Relaxed structures: Pm-3n Mo3Ge(111) on Fm-3m Cu(111)

1 cell of Mo3Ge(111) on 7 of Cu(111), with [10-1] along [2-31]; the film is strained by −4.3% and −4.3% in the plane and +3.8% along its normal. The learned potential PET-MAD placed the film on the substrate, for up to three pairs of terminations. DFT then relaxed up to 6 Å on each side of the interface, with the rest of the substrate held and the rest of the film rigid, and the same atoms of each slab alone.

The interface (42 Cu, 9 Ge and 27 Mo atoms), relaxed in r2SCAN+rVV10:
78
Lattice="-1.262 6.5574 0 -5.0479 -4.3716 0 0 0 38.4" pbc="T T F"
Cu -5.047 -1.462 6.899
Cu -2.523 -1.462 6.899
Cu -3.785 0.724 6.899
Cu -1.261 0.724 6.899
Cu -5.047 2.91 6.899
Cu -2.523 2.91 6.899
Cu -1.261 5.095 6.899
Cu -5.048 -2.92 8.926
Cu -3.786 -0.734 8.926
Cu -1.262 -0.734 8.926
Cu -5.048 1.452 8.926
Cu -2.524 1.452 8.926
Cu -3.786 3.638 8.926
Cu -1.262 3.638 8.926
Cu -3.781 -2.184 10.959
Cu -5.043 0.002 10.959
Cu -2.519 0.002 10.959
Cu -6.305 2.188 10.959
Cu -3.781 2.188 10.959
Cu -1.257 2.188 10.959
Cu -2.519 4.374 10.959
Cu -5.061 -1.453 13.001
Cu -2.525 -1.453 13.019
Cu -3.787 0.73 12.994
Cu -1.258 0.72 12.999
Cu -5.039 2.925 13
Cu -2.525 2.915 13.017
Cu -1.261 5.102 13.019
Cu -5.043 -2.92 15.023
Cu -3.801 -0.732 15.038
Cu -2.508 1.43 15.037
Cu -5.029 1.473 15.037
Cu -1.255 -0.757 15.082
Cu -3.759 3.65 15.075
Cu -1.276 3.65 15.077
Cu -3.75 -2.197 17.072
Cu -2.547 -0.089 17.087
Cu -5.096 0.07 17.082
Cu -3.684 2.197 17.084
Cu -1.257 2.209 17.071
Cu -1.269 6.535 17.079
Cu -2.516 4.377 18.215
Mo -5.134 -1.32 19.221
Mo -1.323 0.586 19.224
Mo -4.862 2.932 19.227
Ge -3.773 0.73 19.929
Mo -2.805 -1.7 20.58
Mo -2.151 2.794 20.581
Mo -1.316 5.484 20.576
Ge -5.035 -2.908 21.43
Mo -5.037 -0.323 22.119
Mo -2.224 0.166 22.12
Mo -4.054 2.357 22.124
Ge -2.509 4.378 22.819
Mo -3.768 -1.811 23.581
Mo -5.977 2.003 23.581
Mo -1.573 2.007 23.582
Ge -3.772 0.732 24.343
Mo -1.563 -0.545 25.061
Mo -3.771 3.285 25.061
Mo -0.935 3.831 25.062
Ge -5.034 -2.911 25.801
Mo -3.462 -0.912 26.537
Mo -5.349 1.286 26.537
Mo -2.505 1.824 26.536
Ge -2.511 4.375 27.275
Mo -5.35 -1.287 27.991
Mo -1.237 0.376 27.993
Mo -4.729 3.107 27.995
Ge -3.772 0.729 28.684
Mo -2.803 -1.584 29.504
Mo -2.249 2.727 29.505
Mo -1.214 5.422 29.501
Ge -5.033 -2.912 30.211
Mo -4.94 -0.4 30.868
Mo -2.205 0.285 30.871
Mo -4.163 2.305 30.869
Ge -2.508 4.378 31.606

The strained slab of Pm-3n Mo3Ge(111) alone (9 Ge and 27 Mo atoms), relaxed in r2SCAN+rVV10:
36
Lattice="-1.262 6.5574 0 -5.0479 -4.3716 0 0 0 25.6" pbc="T T F"
Mo -5.147 -1.415 6.531
Mo -1.263 0.644 6.549
Mo -4.881 2.959 6.569
Ge -3.776 0.71 7.178
Mo -2.817 -1.74 7.937
Mo -2.111 2.81 7.945
Mo -1.344 5.522 7.93
Ge -5.033 -2.908 8.793
Mo -5.046 -0.297 9.443
Mo -2.246 0.159 9.448
Mo -4.033 2.346 9.455
Ge -2.511 4.382 10.173
Mo -3.772 -1.802 10.914
Mo -5.972 2 10.911
Mo -1.581 2.003 10.915
Ge -3.775 0.733 11.678
Mo -1.564 -0.543 12.393
Mo -3.771 3.287 12.393
Mo -0.936 3.832 12.394
Ge -5.035 -2.909 13.133
Mo -3.462 -0.91 13.869
Mo -5.35 1.288 13.869
Mo -2.505 1.826 13.868
Ge -2.512 4.376 14.607
Mo -5.35 -1.285 15.323
Mo -1.238 0.378 15.325
Mo -4.73 3.108 15.327
Ge -3.772 0.731 16.016
Mo -2.803 -1.582 16.836
Mo -2.25 2.729 16.837
Mo -1.214 5.424 16.833
Ge -5.034 -2.911 17.543
Mo -4.941 -0.398 18.2
Mo -2.205 0.287 18.203
Mo -4.164 2.307 18.201
Ge -2.509 4.38 18.938

The interface (42 Cu, 9 Ge and 27 Mo atoms), relaxed in r2SCAN+rVV10:
78
Lattice="-1.262 6.5574 0 -5.0479 -4.3716 0 0 0 38.4" pbc="T T F"
Cu -5.047 -1.462 7.149
Cu -2.523 -1.462 7.149
Cu -3.785 0.724 7.149
Cu -1.261 0.724 7.149
Cu -5.047 2.91 7.149
Cu -2.523 2.91 7.149
Cu -1.261 5.095 7.149
Cu -5.048 -2.92 9.176
Cu -3.786 -0.734 9.176
Cu -1.262 -0.734 9.176
Cu -5.048 1.452 9.176
Cu -2.524 1.452 9.176
Cu -3.786 3.638 9.176
Cu -1.262 3.638 9.176
Cu -3.781 -2.184 11.209
Cu -5.043 0.002 11.209
Cu -2.519 0.002 11.209
Cu -6.305 2.188 11.209
Cu -3.781 2.188 11.209
Cu -1.257 2.188 11.209
Cu -2.519 4.374 11.209
Cu -5.04 -1.462 13.251
Cu -2.511 -1.458 13.261
Cu -3.789 0.72 13.261
Cu -1.264 0.737 13.261
Cu -5.043 2.915 13.263
Cu -2.53 2.911 13.252
Cu -1.259 5.109 13.252
Cu -5.036 -2.922 15.315
Cu -3.767 -0.755 15.31
Cu -1.252 -0.702 15.313
Cu -2.556 1.45 15.314
Cu -5.048 1.467 15.317
Cu -3.795 3.635 15.322
Cu -1.261 3.64 15.263
Cu -5.012 0.023 17.275
Cu -1.249 2.139 17.273
Cu -2.551 4.382 17.274
Cu -2.518 -0.008 17.445
Cu -3.807 -2.198 17.458
Cu -6.279 2.164 17.455
Cu -3.772 2.212 17.472
Ge -1.255 3.627 19.16
Mo -2.357 -1.608 19.661
Mo -3.976 0.641 19.661
Mo -1.224 0.919 19.662
Ge -5.045 2.899 20.398
Mo -4.701 -1.217 21.181
Mo -2.473 2.476 21.177
Mo -1.649 5.257 21.178
Ge -2.52 -0.015 21.946
Mo -4.745 1.277 22.659
Mo -0.288 1.267 22.652
Mo -3.788 3.969 22.656
Ge -1.261 3.626 23.377
Mo -3.783 -1.113 24.127
Mo -0.938 -0.558 24.13
Mo -2.842 1.624 24.134
Ge -5.043 2.9 24.878
Mo -5.044 0.348 25.616
Mo -0.941 1.991 25.617
Mo -2.831 4.174 25.616
Ge -2.518 -0.015 26.356
Mo -4.092 -2.008 27.086
Mo -3.455 2.347 27.085
Mo -1.268 6.173 27.086
Ge -1.257 3.629 27.838
Mo -2.194 -1.628 28.561
Mo -4.074 0.511 28.559
Mo -1.287 1.07 28.558
Ge -5.045 2.898 29.172
Mo -4.744 -1.325 30.051
Mo -2.542 2.564 30.053
Mo -1.534 5.271 30.054
Ge -2.524 -0.018 30.905
Mo -0.259 1.097 31.352
Mo -4.615 1.389 31.36
Mo -3.948 4.017 31.358

The strained slab of Pm-3n Mo3Ge(111) alone (9 Ge and 27 Mo atoms), relaxed in r2SCAN+rVV10:
36
Lattice="-1.262 6.5574 0 -5.0479 -4.3716 0 0 0 25.6" pbc="T T F"
Ge -1.267 3.627 6.639
Mo -2.339 -1.606 7.345
Mo -3.993 0.62 7.337
Mo -1.25 0.947 7.332
Ge -5.056 2.899 7.999
Mo -4.72 -1.204 8.741
Mo -2.47 2.478 8.74
Mo -1.663 5.243 8.741
Ge -2.528 -0.014 9.547
Mo -0.296 1.269 10.244
Mo -3.804 3.968 10.249
Mo -4.755 1.282 10.25
Ge -1.271 3.627 10.95
Mo -3.793 -1.113 11.713
Mo -0.942 -0.556 11.711
Mo -2.851 1.628 11.714
Ge -5.053 2.901 12.463
Mo -5.054 0.349 13.2
Mo -0.951 1.992 13.202
Mo -2.841 4.176 13.201
Ge -2.529 -0.014 13.941
Mo -4.103 -2.007 14.671
Mo -3.466 2.348 14.67
Mo -1.278 6.174 14.671
Ge -1.268 3.63 15.423
Mo -2.204 -1.627 16.146
Mo -4.085 0.513 16.145
Mo -1.297 1.071 16.143
Ge -5.056 2.899 16.758
Mo -4.754 -1.323 17.636
Mo -2.553 2.565 17.637
Mo -1.544 5.272 17.639
Ge -2.534 -0.017 18.49
Mo -0.27 1.098 18.936
Mo -4.625 1.39 18.945
Mo -3.959 4.018 18.943
